Relaxed surfaces of CsGaBr4 (Pna21)

Miller indices refer to the conventional cell with roughly a = 12.4 Å, b = 10.1 Å, c = 7.5 Å. A slab's termination, or an adsorbate's site, needn't be the most stable one. Unless it was free, the lattice is the bulk crystal's, which may come from another functional.

A (010) slab (32 Br, 8 Cs and 8 Ga atoms), relaxed in r2SCAN:
48
Lattice="7.5448 0 0 0 12.3506 0 0 0 35.7511" pbc="T T F"
Br 6.867 8.8 8.184
Br 6.782 4.956 8.771
Br 5.537 1.129 9.197
Br 1.786 1.077 9.633
Ga 7.144 7.049 9.694
Cs 3.792 10.27 9.894
Ga 7.282 0.895 10.745
Br 1.747 7.178 10.661
Cs 3.803 3.973 11.132
Br 5.586 7.332 11.46
Br 7.095 11.15 11.777
Br 7.109 2.622 12.322
Br 3.331 9.558 13.459
Br 3.133 1.076 13.692
Br 1.765 5.091 14.247
Cs 7.467 8.406 14.598
Br 5.5 5.182 14.776
Ga 3.457 11.437 14.851
Ga 3.442 5.314 15.888
Br 5.528 11.388 15.942
Cs 7.524 2.223 16.084
Br 1.776 11.233 16.483
Br 3.152 7.354 16.967
Br 3.273 3.504 17.36
Br 7.045 8.847 18.391
Br 6.925 4.996 18.784
Br 5.549 1.118 19.268
Cs 3.752 10.127 19.667
Br 1.755 0.963 19.809
Ga 7.215 7.037 19.863
Ga 7.23 0.914 20.9
Br 1.728 7.169 20.975
Cs 3.695 3.945 21.153
Br 5.538 7.26 21.504
Br 6.905 11.274 22.059
Br 7.103 2.793 22.292
Br 3.337 9.728 23.429
Br 3.322 1.2 23.974
Br 1.814 5.018 24.291
Cs 0.031 8.378 24.619
Ga 3.509 11.455 25.006
Br 5.52 5.172 25.09
Cs 0.02 2.08 25.857
Ga 3.371 5.302 26.057
Br 5.558 11.274 26.119
Br 1.764 11.222 26.554
Br 3.01 7.395 26.98
Br 3.095 3.551 27.567

A (201) slab (48 Br, 12 Cs and 12 Ga atoms), relaxed in r2SCAN with the first 28 atoms held:
72
Lattice="10.0675 0 0 0 19.4995 0 0 0 30.3582" pbc="T T F"
Br 3.937 1.299 12.611
Br 1.097 11.048 12.611
Br 8.971 6.466 12.969
Br 6.131 16.216 12.969
Br 6.469 9.114 13.981
Br 8.632 18.864 13.981
Br 0.382 2.725 14.487
Br 4.652 12.475 14.487
Br 3.598 4.741 14.594
Br 1.436 14.491 14.594
Ga 8.084 7.6 14.798
Ga 7.018 17.35 14.798
Cs 6.688 2.508 15.044
Cs 8.413 12.258 15.044
Ga 1.984 3.641 15.917
Ga 3.05 13.391 15.917
Br 9.686 8.82 15.978
Br 5.416 18.57 15.978
Cs 3.379 8.232 16.081
Cs 1.655 17.982 16.081
Br 6.994 6.128 16.26
Br 8.107 15.878 16.26
Br 3.073 1.917 17.071
Br 1.961 11.667 17.071
Br 1.097 5.21 17.389
Br 3.937 14.96 17.389
Br 8.971 0.628 17.747
Br 6.131 10.378 17.747
Br 6.131 2.236 8.484
Br 8.97 11.986 8.484
Br 8.615 5.192 9.022
Br 6.486 14.942 9.022
Br 0.589 8.41 9.722
Br 4.445 18.159 9.722
Br 1.314 0.847 9.894
Br 3.72 10.597 9.894
Ga 7.033 3.744 9.978
Ga 8.069 13.494 9.978
Cs 7.016 8.585 10.336
Cs 8.085 18.335 10.336
Br 5.401 5.101 10.993
Br 9.7 14.851 10.993
Ga 2.072 9.492 11.152
Ga 2.961 19.242 11.152
Cs 1.624 4.361 11.262
Cs 3.41 14.11 11.262
Br 8.164 2.503 11.648
Br 6.937 12.252 11.648
Br 3.125 7.799 12.405
Br 1.909 17.549 12.405
Br 6.449 3.283 18.774
Br 8.653 13.033 18.774
Br 1.476 8.729 19.307
Br 3.558 18.479 19.307
Br 4.576 6.512 19.545
Br 0.458 16.262 19.545
Ga 8.057 1.745 19.585
Cs 8.481 6.584 19.593
Ga 7.044 11.495 19.585
Cs 6.62 16.334 19.593
Cs 3.205 2.594 20.626
Cs 1.828 12.344 20.626
Br 9.614 3.064 20.736
Br 5.487 12.813 20.736
Ga 2.933 7.626 20.806
Ga 2.1 17.376 20.806
Br 6.966 0.305 21.06
Br 8.136 10.055 21.06
Br 1.676 5.999 21.933
Br 3.358 15.749 21.933
Br 3.835 9.238 22.2
Br 1.199 18.987 22.2

A (110) slab (32 Br, 8 Cs and 8 Ga atoms), relaxed in r2SCAN:
48
Lattice="7.5448 0 0 0 15.934 0 0 0 31.7543" pbc="T T F"
Br 5.482 11.371 8.359
Cs 3.562 14.707 8.754
Br 1.733 11.375 8.957
Br 7.237 14.449 9.711
Br 1.643 1.818 9.762
Ga 7.205 12.092 9.782
Br 5.389 1.839 10.053
Br 3.467 5.181 10.198
Br 7.245 7.296 10.601
Ga 3.446 2.937 10.782
Cs 3.786 8.878 10.869
Br 6.783 11.333 11.933
Br 3.226 14.632 12.256
Ga 7.289 6.816 12.874
Cs 7.497 0.724 13.039
Br 3.23 2.666 13.102
Br 6.919 4.58 13.405
Br 1.787 7.568 13.768
Br 3.184 11.105 13.888
Br 5.606 8.056 13.986
Ga 3.438 13.396 14.234
Br 5.511 13.851 15.205
Br 1.723 14.134 15.658
Cs 3.843 5.23 15.83
Cs 0.071 10.704 15.924
Br 5.495 1.8 16.096
Br 1.738 2.083 16.549
Ga 7.211 2.538 17.52
Br 1.833 7.878 17.768
Br 6.956 4.829 17.866
Br 5.559 8.366 17.987
Br 3.146 11.354 18.35
Br 7.003 13.268 18.652
Cs 3.725 15.21 18.716
Ga 3.517 9.118 18.88
Br 6.999 1.302 19.498
Br 3.01 4.601 19.821
Cs 0.014 7.056 20.886
Ga 7.219 12.997 20.973
Br 3.473 8.638 21.153
Br 7.239 10.753 21.557
Br 1.616 14.095 21.702
Br 3.464 1.485 22.043
Ga 3.433 3.842 21.973
Br 5.415 14.116 21.992
Br 5.506 4.559 22.797
Cs 7.334 1.227 23
Br 1.709 4.563 23.395

A (211) slab (48 Br, 12 Cs and 12 Ga atoms), relaxed in r2SCAN with the first 29 atoms held:
72
Lattice="12.5809 0 0 -3.5317 17.2726 0 0 0 30.3508" pbc="T T F"
Br 9.666 11.194 12.507
Br 7.807 16.01 12.627
Br 6.88 3.923 13.056
Br 4.173 6.908 13.104
Br -1.264 17.211 13.527
Br -0.526 3.16 13.6
Br 0.554 11.653 13.983
Br 8.558 0.768 14.338
Cs 8.11 7.22 14.492
Ga -1.751 11.619 14.486
Br 5.114 14.201 14.66
Br 6.271 10.606 14.818
Ga 7.158 2.536 14.943
Cs 1.434 15.133 15.232
Br -2.292 13.673 15.436
Br 5.049 1.695 15.518
Ga 0.015 4.156 15.633
Br 2.32 4.658 15.588
Cs 1.82 8.469 15.714
Br -1.149 6.144 16.013
Br 10.463 9.864 15.995
Ga 5.393 12.346 16.09
Cs 7.725 16.383 16.454
Br 8.037 3.846 16.653
Br 5.142 6.974 16.824
Br 3.283 11.789 16.944
Br -0.352 2.687 17.421
Br -1.177 16.975 17.373
Br 6.792 12.99 17.844
Br 1.601 15.306 8.192
Br -1.249 8.206 8.838
Br 3.343 7.873 9.46
Br 5.183 15.837 9.524
Br 0.364 4.881 9.929
Ga 2.874 15.85 10.029
Br 0.673 0.984 10.247
Cs 0.347 11.189 10.33
Ga -0.918 6.714 10.601
Br -1.775 14.586 10.729
Br 5.937 0.694 10.94
Cs 9.632 1.999 10.973
Br 6.708 8.922 11.122
Br 9.594 5.859 11.327
Ga 4.416 8.517 11.393
Cs 6.326 12.742 11.493
Br 2.549 14.198 11.695
Ga -2.626 16.479 11.756
Cs 3.051 3.338 12.082
Br 3.443 10.524 12.174
Br 0.074 7.915 12.368
Br 4.002 16.291 17.99
Br 8.628 7.556 18.227
Cs 3.827 3.028 18.714
Br 0.341 13.743 18.73
Ga 6.334 7.44 18.783
Br 0.647 9.916 18.979
Cs 9.689 11.105 19.279
Ga -0.961 15.631 19.3
Br 1.25 6.17 19.458
Br 5.804 9.526 19.698
Cs 9.916 4.433 19.756
Br 9.502 14.833 19.892
Br 10.401 0.57 19.951
Ga 4.602 17.233 20.052
Br 6.077 5.713 20.331
Br 6.972 1.96 20.475
Cs 3.297 12.284 20.492
Ga 0.701 8.156 20.575
Br 0.045 16.908 20.943
Br -1.472 7.954 21.431
Br 4.255 15.672 21.753
Br 2.244 8.784 22.185
